Relaxed structures from a DFT study of these cases:
- the reaction Hf* + CH3OH(g) → Hf(OCH3)* + H* (on O) at a top Hf atom (originally bonded to 5 O) on bare amorphous HfO2
- a top Hf atom (originally bonded to 5 O) carrying 1 OCH3 (the surface has 1 H on its O atoms) on bare amorphous HfO2

They can include metastable forms and reference structures, such as a clean host or a free molecule. Learned potentials proposed many of the starting structures, and made any amorphous part.

A slab (CH10Hf28O60), relaxed in r2SCAN+rVV10 with the first 49 atoms held:
99
Lattice="11.0452 0 0 -0.3012 10.8186 0 0 0 30" pbc="T T F"
H 3.936 6.808 6
O 4.147 7.473 6.655
H 0.503 1.544 7.021
H 2.618 3.776 7.005
O 1.034 0.885 7.479
O 1.971 3.436 7.627
H 6.892 8.544 7.691
O 1.544 9.102 7.87
O 9.528 8.735 8.066
Hf 3.057 7.979 8.209
H 4.377 10.627 8.22
O 2.018 6.307 8.3
O 4.565 9.685 8.312
O 6.901 8.257 8.61
Hf -0.088 9.996 8.559
O 10.165 4.413 8.75
Hf 2.333 1.742 8.914
O 4.261 1.958 8.916
Hf 1.026 4.792 8.981
H 6.879 6.044 8.958
O 9.872 0.572 9.287
O 6.962 5.309 9.578
O 7.571 2.533 9.751
Hf 8.725 8.243 9.782
O 1.72 0.124 9.932
Hf 5.617 9.168 10.042
O 1.548 3.061 10.13
Hf 8.717 4.309 10.109
O 3.958 7.954 10.117
Hf 5.618 2.347 10.356
O 9.403 6.454 10.389
O 10.53 9.066 10.431
O 5.564 0.263 10.567
Hf 8.797 1.012 10.78
O 7.66 9.826 10.836
O 0.983 5.385 10.872
O 5.046 4.194 10.951
O 6.887 7.56 10.973
O 9.74 2.813 11.216
Hf 6.206 5.764 11.69
O 1.466 8.172 11.661
Hf 0.733 10.249 11.7
Hf -0.152 6.857 11.828
Hf 0.517 3.438 11.92
O 7.726 4.499 11.956
O 4.279 2.079 12.061
O 6.846 1.814 12.203
Hf 3.387 7.977 12.179
O 5.192 9.052 12.168
O 9.94 0.189 12.29
O 4.172 6.136 12.313
O 0.987 1.489 12.374
O 2.806 10.194 12.549
Hf 5.138 0.291 12.643
O 10.322 5.049 12.619
Hf 7.393 8.72 12.746
Hf 4.018 3.963 12.764
O 9.415 8.089 12.84
O 2.046 4.056 13.129
O 6.776 6.891 13.413
Hf 7.487 3.132 13.614
O 5.785 4.432 13.63
O 6.689 10.45 13.57
O 0.472 9.931 13.725
O 0.474 6.852 13.945
Hf 10.755 1.05 14.028
O -0.051 3.134 14.196
O 3.075 8.133 14.251
O 8.752 1.661 14.404
O 4.478 0.16 14.545
O 3.853 2.788 14.582
Hf 10.415 5.167 14.613
O 8.413 4.726 14.689
Hf 10.286 8.548 14.802
Hf 2.285 10.075 14.76
Hf 1.955 3.283 15.004
O 7.922 8.663 14.952
O 1.55 1.245 15.115
O 3.424 5.189 15.074
O 6.34 2.578 15.217
Hf 7.587 6.543 15.198
Hf 7.669 10.766 15.263
O 9.696 10.447 15.434
Hf 2.145 6.792 15.507
Hf 5.086 4.272 15.732
O 9.585 6.789 15.683
O 0.979 4.942 15.841
O 1.033 8.642 15.827
Hf 4.988 1.274 16.154
O 6.242 5.791 16.346
O 6.627 0.261 16.637
O 3.107 10.691 16.699
O 4.479 2.967 17.103
O 2.987 7.057 17.188
H 2.53 10.66 17.467
H 4.08 8.542 18.086
C 3.558 7.613 18.334
H 4.279 6.915 18.769
H 2.785 7.829 19.08

A slab (CH10Hf28O60), relaxed in r2SCAN+rVV10 with the first 49 atoms held:
99
Lattice="11.0452 0 0 -0.3012 10.8186 0 0 0 30" pbc="T T F"
H 3.936 6.808 6
O 4.147 7.473 6.655
H 0.503 1.544 7.021
H 2.618 3.776 7.005
O 1.034 0.885 7.479
O 1.971 3.436 7.627
H 6.892 8.544 7.691
O 1.544 9.102 7.87
O 9.528 8.735 8.066
Hf 3.057 7.979 8.209
H 4.377 10.627 8.22
O 2.018 6.307 8.3
O 4.565 9.685 8.312
O 6.901 8.257 8.61
Hf -0.088 9.996 8.559
O 10.165 4.413 8.75
Hf 2.333 1.742 8.914
O 4.261 1.958 8.916
Hf 1.026 4.792 8.981
H 6.879 6.044 8.958
O 9.872 0.572 9.287
O 6.962 5.309 9.578
O 7.571 2.533 9.751
Hf 8.725 8.243 9.782
O 1.72 0.124 9.932
Hf 5.617 9.168 10.042
O 1.548 3.061 10.13
Hf 8.717 4.309 10.109
O 3.958 7.954 10.117
Hf 5.618 2.347 10.356
O 9.403 6.454 10.389
O 10.53 9.066 10.431
O 5.564 0.263 10.567
Hf 8.797 1.012 10.78
O 7.66 9.826 10.836
O 0.983 5.385 10.872
O 5.046 4.194 10.951
O 6.887 7.56 10.973
O 9.74 2.813 11.216
Hf 6.206 5.764 11.69
O 1.466 8.172 11.661
Hf 0.733 10.249 11.7
Hf -0.152 6.857 11.828
Hf 0.517 3.438 11.92
O 7.726 4.499 11.956
O 4.279 2.079 12.061
O 6.846 1.814 12.203
Hf 3.387 7.977 12.179
O 5.192 9.052 12.168
O 9.949 0.182 12.287
O 4.166 6.137 12.33
O 0.992 1.489 12.374
O 2.826 10.2 12.512
Hf 5.135 0.302 12.621
O 10.328 5.066 12.628
Hf 7.347 8.722 12.743
Hf 4.008 3.962 12.761
O 9.385 8.085 12.805
O 2.031 4.106 13.137
O 6.74 6.889 13.417
Hf 7.462 3.103 13.631
O 5.777 4.408 13.637
O 6.675 10.456 13.565
O 0.468 9.894 13.759
Hf 10.754 1.035 14.028
O 0.441 6.895 13.99
O -0.06 3.134 14.182
O 3.004 8.148 14.271
O 8.767 1.665 14.404
O 4.495 0.248 14.501
O 3.81 2.822 14.543
Hf 10.395 5.172 14.619
O 8.399 4.708 14.691
Hf 10.138 8.549 14.72
Hf 2.359 10.174 14.806
O 7.918 8.664 14.906
Hf 1.935 3.279 15.002
O 1.539 1.253 15.098
O 6.332 2.462 15.205
O 3.449 5.178 15.171
Hf 7.532 6.487 15.198
Hf 7.628 10.8 15.265
O 9.653 10.438 15.435
Hf 2.19 6.709 15.482
O 9.524 6.793 15.672
Hf 5.104 4.103 15.754
O 0.955 4.936 15.837
O 0.921 8.637 15.957
Hf 4.889 1.039 16.313
O 6.227 5.683 16.349
O 3.071 10.598 16.629
O 6.611 0.113 16.687
H 0.96 8.848 16.897
O 4.464 2.837 17.119
O 2.823 7.103 17.222
H 4.529 7.233 18.348
C 3.504 7.614 18.337
H 3.528 8.706 18.291
H 3.002 7.297 19.255
